Relaxed structures: amorphous Co53Ni24Zr18Al5

A learned potential made each cell by melting and quenching, and DFT then relaxed it at 0 K.

A cell of the glass, with its volume free (5 Al, 53 Co, 24 Ni and 18 Zr atoms), relaxed in r2SCAN:
100
Lattice="10.904 0 0 0 10.904 0 0 0 10.904" pbc="T T T"
Co 4.852 2.129 0.06
Zr 1.897 8.869 0.323
Ni 7.784 4.658 0.628
Co 1.617 5.229 0.763
Co 8.384 0.408 0.925
Co 6.224 6.84 0.868
Co 5.738 0.168 1
Co 0.827 2.971 1.211
Co 9.386 2.7 1.299
Al 3.289 3.514 1.349
Co 10.092 8.305 1.404
Al 7.797 8.976 1.546
Co 3.297 0.187 1.586
Zr 0.088 0.422 1.636
Co 6.952 2.192 1.757
Ni 5.613 4.268 1.756
Co 5.293 8.803 1.831
Zr 10.28 5.246 2.005
Zr 3.783 6.339 1.963
Co 1.144 7.102 2.112
Ni 8.168 6.703 2.277
Co 4.812 1.843 2.54
Co 3.079 8.853 2.564
Ni 0.684 9.261 2.903
Co 6.948 10.869 2.969
Ni 1.885 4.79 3.142
Ni 9.243 10.007 3.142
Ni 8.79 1.515 3.226
Zr 7.904 4.155 3.318
Co 6.135 6.472 3.384
Co 4.666 10.556 3.493
Zr 1.973 2.191 3.615
Ni 10.501 3.259 3.841
Ni 4.237 3.735 3.772
Al 9.802 7.773 3.787
Co 6.996 8.616 3.858
Co 2.25 10.528 3.962
Co 4.59 8.204 4.28
Co 10.718 0.801 4.411
Ni 0.043 5.777 4.474
Zr 6.399 1.887 4.721
Co 4.239 5.921 4.69
Zr 1.923 7.631 4.65
Ni 8.236 6.401 4.797
Co 3.888 1.259 5.068
Ni 10.75 9.537 5.133
Co 8.271 10.854 5.131
Co 6.319 4.939 5.187
Co 5.94 10.117 5.495
Co 9.03 2.131 5.56
Zr 2.176 4.596 5.703
Co 8.309 8.697 5.85
Co 6.267 7.439 5.881
Co 3.58 9.767 5.882
Co 1.603 0.347 5.996
Co 4.674 3.42 6.106
Co 0.386 2.351 6.152
Zr 9.729 4.619 6.331
Co 10.19 7.565 6.407
Co 7.394 3.474 6.684
Co 2.688 2.272 6.836
Co 1.396 9.094 6.898
Co 4.929 0.817 7.066
Ni 1.256 6.555 7.065
Zr 3.992 7.1 7.103
Co 7.994 6.507 7.201
Co 7.343 1.197 7.284
Zr 10.018 10.795 7.328
Co 5.766 5.175 7.426
Co 7.036 9.807 7.48
Co 2.809 0.002 7.944
Ni 0.968 4.142 7.895
Ni 9.453 2.487 8.024
Ni 4.793 9.446 8.039
Ni 3.559 4.249 8.093
Ni 5.647 2.932 8.312
Co 8.662 8.501 8.296
Co 10.115 6.143 8.387
Al 0.995 1.884 8.604
Co 6.265 7.163 8.631
Co 7.806 4.687 8.719
Co 2.621 8.662 8.732
Al 0.138 8.284 8.861
Co 3.627 1.892 8.996
Co 8.268 0.014 9.221
Ni 5.794 0.66 9.221
Zr 2.141 6.077 9.396
Co 0.997 10.547 9.487
Ni 2.266 3.542 10.039
Zr 10.299 4.071 9.973
Zr 7.538 2.418 10.088
Zr 5.282 4.982 10.11
Zr 6.323 9.243 10.138
Co 10.111 1.173 10.189
Ni 3.818 10.445 10.167
Zr 8.479 6.826 10.347
Ni 4.254 7.669 10.287
Ni 9.72 9.573 10.445
Ni 0.088 6.767 10.78
Co 2.103 1.267 10.864

A cell of the glass, with its volume free (5 Al, 53 Co, 24 Ni and 18 Zr atoms), relaxed in r2SCAN:
100
Lattice="10.8895 0 0 0 10.8895 0 0 0 10.8895" pbc="T T T"
Al 5.033 7.466 0.18
Ni 0.06 1.728 0.343
Co 8.385 1.734 0.306
Ni 0.149 7.85 0.267
Co 8.064 4.226 0.642
Co 2.565 7.62 0.617
Co 8.613 8.409 0.596
Co 3.795 9.654 0.565
Co 2.491 1.247 0.725
Ni 10.062 10.403 0.929
Co 6.408 9.203 1.025
Zr 5.187 0.905 1.14
Co 3.491 3.503 1.149
Co 5.888 4.905 1.051
Co 10.272 4.113 1.275
Co 1.13 5.832 1.404
Ni 9.376 6.248 1.597
Co 3.902 5.945 1.694
Co 1.759 9.346 1.896
Al 7.943 10.795 1.908
Co 7.013 2.461 2.204
Co 1.259 3.042 2.163
Co 1.003 0.545 2.392
Zr 6.963 6.944 2.444
Co 4.379 8.344 2.358
Zr 9.544 2.196 2.76
Zr 10.307 8.358 2.791
Co 8.043 4.556 2.99
Ni 3.422 10.555 3.031
Ni 3.159 1.97 3.074
Co 2.552 4.733 3.144
Co 5.857 9.944 3.199
Zr 5.057 3.861 3.267
Zr 2.274 7.322 3.635
Ni 8.046 9.119 3.584
Zr 10.816 5.05 3.814
Co 4.778 6.636 3.85
Ni 9.959 10.764 3.798
Ni 7.715 0.694 4.09
Co 5.358 1.119 4.062
Co 0.829 1.767 4.337
Ni 8.766 6.745 4.439
Co 7.094 2.861 4.58
Co 4.284 9.076 4.695
Co 2.338 3.352 4.935
Co 6.561 7.858 4.935
Co 6.546 5.281 4.955
Co 0.271 7.658 5.124
Zr 1.357 10.092 5.092
Ni 8.832 4.325 5.282
Co 3.375 1.062 5.356
Ni 3.923 5.088 5.409
Co 6.648 10.135 5.481
Co 1.671 5.659 5.808
Al 4.959 2.949 5.938
Zr 9.14 9.035 5.985
Zr 9.268 1.584 6.076
Ni 0.202 3.6 6.095
Co 2.684 8.131 6.161
Ni 10.183 6 6.444
Al 4.845 7.106 6.355
Co 1.385 1.431 6.632
Co 6.455 1.158 6.734
Ni 7.184 3.582 6.827
Zr 7.7 6.251 7.094
Zr 4.625 9.9 7.185
Ni 6.762 8.604 7.271
Ni 5.293 5.02 7.374
Zr 2.652 3.594 7.53
Ni 10.683 10.608 7.549
Co 3.875 1.367 7.659
Co 9.3 4.095 7.707
Ni 2.167 10.241 7.713
Ni 3.052 6.197 7.788
Zr 0.775 7.843 7.828
Co 7.936 10.576 7.93
Ni 0.632 5.009 8.113
Co 10.842 2.425 8.255
Co 5.519 2.96 8.397
Al 7.866 2.117 8.712
Co 5.43 7.17 8.706
Co 1.782 1.351 9.107
Ni 5.865 0.819 9.241
Co 7.171 4.586 9.176
Co 3.353 8.301 9.222
Co 7.617 8.237 9.338
Co 9.685 9.172 9.371
Co 9.754 0.698 9.467
Co 3.666 -0.001 9.599
Co 5.617 9.444 9.678
Zr 9.703 6.066 9.828
Ni 1.673 6.357 9.828
Ni 3.797 2.423 9.919
Co 9.578 3.402 9.935
Zr 4.306 5.07 9.86
Zr 1.21 10.025 10.241
Co 7.773 10.528 10.321
Zr 1.368 3.802 10.428
Co 7.215 6.421 10.633
Co 6.244 2.91 10.662

A cell of the glass, with its volume free (5 Al, 53 Co, 24 Ni and 18 Zr atoms), relaxed in r2SCAN:
100
Lattice="10.892 0 0 0 10.892 0 0 0 10.892" pbc="T T T"
Zr 1.359 0.679 0.092
Co 8.867 6.329 0.062
Co 3.437 7.234 0.162
Co 3.861 9.534 0.2
Ni 9.622 1.72 0.633
Co 2.574 4.894 0.61
Zr 6.18 7.383 0.793
Co 6.637 4.618 1.091
Ni 8.405 8.723 1.098
Zr 0.01 4.873 1.207
Ni 2.139 2.749 1.315
Ni 4.613 3.086 1.284
Al 10.688 8.063 1.331
Al 6.823 1.961 1.4
Ni 6.21 10.118 1.605
Ni 2.063 9.461 1.888
Co 8.535 0.112 1.997
Zr 3.881 0.509 2.006
Co 4.362 5.543 1.989
Co 8.538 3.834 2.081
Ni 10.736 10.386 2.213
Co 4.399 8.478 2.363
Zr 2.209 6.979 2.636
Zr 10.866 2.146 2.717
Zr 8.614 6.347 2.727
Co 1.616 4.408 3.126
Ni 6.919 8.415 3.215
Co 6.01 3.68 3.309
Ni 3.228 2.58 3.363
Co 6.098 5.989 3.373
Co 8.263 2.084 3.544
Co 1.7 0.332 3.551
Co 5.684 1.453 3.618
Ni 0.742 8.925 3.883
Ni 7.396 10.78 3.899
Co 10.311 4.343 4.024
Co 0.08 6.607 3.984
Co 5.256 10.025 4.039
Co 3.066 9.29 4.121
Ni 10.259 0.469 4.521
Co 7.908 4.448 4.491
Zr 3.71 4.838 4.451
Zr 9.207 8.885 4.459
Co 3.607 0.666 4.814
Zr 4.934 7.573 5.057
Ni 7.465 6.796 5.169
Co 4.601 2.607 5.387
Co 6.947 2.534 5.517
Zr 1.433 2.61 5.483
Co 9.317 2.784 5.569
Ni 1.427 5.254 5.584
Co 2.226 7.596 5.559
Co 6.872 9.222 5.71
Ni 5.834 4.833 5.785
Co 8.305 0.486 5.93
Co 5.877 0.513 6.084
Zr 1.439 10.316 6.091
Zr 9.766 5.702 6.216
Co 0.031 8.118 6.321
Co 4.05 9.855 6.485
Ni 10.476 1.242 6.839
Co 3.383 3.827 6.975
Co 3.615 6.166 6.968
Co 3.533 1.286 7.115
Ni 8.435 7.932 7.055
Co 9.684 9.983 7.223
Al 7.526 4.079 7.42
Co 6.481 6.502 7.429
Co 5.523 2.631 7.513
Co 5.569 8.604 7.611
Ni 1.152 6.464 7.656
Co 9.868 3.391 7.843
Ni 1.279 4.02 7.828
Co 7.788 1.638 7.923
Co 7.411 10.031 7.868
Co 1.507 1.652 8.191
Co 5.082 4.74 8.276
Co 5.5 0.492 8.425
Zr 2.707 8.295 8.423
Ni 8.644 5.907 8.485
Co 0.699 10.34 8.593
Co 3.22 10.805 9.083
Al 10.024 1.245 9.151
Co 2.779 5.428 9.191
Co 4.896 6.983 9.187
Zr 10.082 8.124 9.22
Al 10.757 5.253 9.251
Co 7.392 7.868 9.305
Zr 3.413 2.781 9.64
Co 6.76 5.488 9.728
Co 5.605 9.376 9.773
Co 6.07 2.877 9.878
Ni 0.599 3.111 10.099
Zr 8.585 3.593 10.201
Zr 7.679 10.887 10.332
Ni 1.505 9.024 10.548
Co 4.72 5.013 10.641
Ni 1.128 6.701 10.589
Co 5.145 0.845 10.698
Ni 10.128 10.201 10.779

A cell of the glass, with its volume free (5 Al, 53 Co, 24 Ni and 18 Zr atoms), relaxed in r2SCAN:
100
Lattice="10.9054 0 0 0 10.9054 0 0 0 10.9054" pbc="T T T"
Co 9.744 1.578 0.235
Co 2.542 6.26 0.573
Ni 1.645 3.525 0.745
Co 5.724 2.76 0.81
Ni 3.424 1.911 0.92
Zr 9.672 8.283 0.87
Ni 0.965 1.219 1.135
Ni 7.244 7.292 1.084
Co 7.16 9.619 1.155
Ni 4.808 6.401 1.305
Co 7.147 1.076 1.458
Co 8.988 5.561 1.479
Co 4.938 10.308 1.546
Co 8.114 3.187 1.615
Co 0.911 9.726 1.604
Co 3.14 8.621 1.673
Co 1.013 7.423 2.08
Zr 9.421 0.184 2.258
Zr 3.78 4.353 2.305
Al 0.592 5.05 2.261
Co 2.748 0.027 2.354
Co 10.412 2.803 2.409
Co 6.969 5.787 2.799
Ni 6.212 3.621 3.036
Zr 4.856 1.458 3.129
Co 3.028 6.775 3.099
Ni 8.213 8.566 3.126
Al 1.877 2.418 3.324
Zr 5.628 7.941 3.27
Co 9.659 6.662 3.362
Co 6.723 10.442 3.386
Co 10.614 8.922 3.507
Ni 0.78 0.264 3.566
Ni 2.011 8.994 3.805
Ni 4.228 9.885 3.835
Co 7.752 1.669 3.873
Zr 8.667 4.19 4.033
Co 0.819 6.695 4.442
Ni 0.355 4.213 4.6
Co 5.34 5.403 4.678
Co 8.759 10.491 4.749
Al 10.398 1.845 4.777
Co 7.626 6.727 4.816
Co 4.006 3.016 4.866
Al 2.754 5.115 4.907
Co 3.72 7.419 5.199
Co 6.287 3.178 5.334
Co 9.425 8.243 5.276
Zr 2.823 0.123 5.57
Co 7.224 8.901 5.59
Co 0.132 10.219 5.672
Zr 6.216 0.61 5.914
Co 9.655 5.889 5.857
Ni 4.895 9.304 5.985
Al 1.701 8.304 6.069
Ni 8.739 1.332 6.372
Ni 7.335 5.072 6.405
Co 5.809 7.095 6.364
Zr 1.85 2.948 6.504
Co 9.452 3.622 6.526
Co 0.943 5.511 6.686
Co 10.636 7.667 7.043
Ni 4.268 2.072 7.109
Co 3.076 6.196 7.072
Co 0.208 1.009 7.286
Zr 4.939 4.545 7.445
Ni 7.284 2.85 7.473
Co 8.295 7.223 7.548
Zr 9.124 9.938 7.753
Co 6.407 9.186 7.903
Co 4.613 10.837 8.017
Co 2.361 0.571 8.099
Zr 3.674 8.526 8.096
Co 10.852 3.457 8.213
Co 1.04 9.558 8.151
Ni 7.166 0.673 8.304
Co 10.248 5.766 8.452
Co 8.074 4.703 8.595
Co 6.286 6.688 8.644
Ni 9.348 1.651 8.737
Co 1.407 7.153 8.651
Ni 5.6 2.837 9.197
Zr 1.939 4.668 9.242
Ni 10.217 8.12 9.315
Co 3.302 2.293 9.359
Co 4.146 6.277 9.548
Co 0.874 1.882 9.596
Co 7.663 8.574 9.759
Co 8.623 6.428 10.048
Co 7.661 2.362 10.227
Zr 5.658 0.489 10.261
Ni 10.829 10.454 10.251
Ni 8.347 10.8 10.357
Zr 9.907 3.946 10.603
Co 1.545 8.336 10.575
Zr 2.634 10.63 10.579
Ni 4.031 4.134 10.661
Zr 5.19 8.324 10.734
Zr 6.547 4.99 10.824
Ni 0.204 6.203 10.859
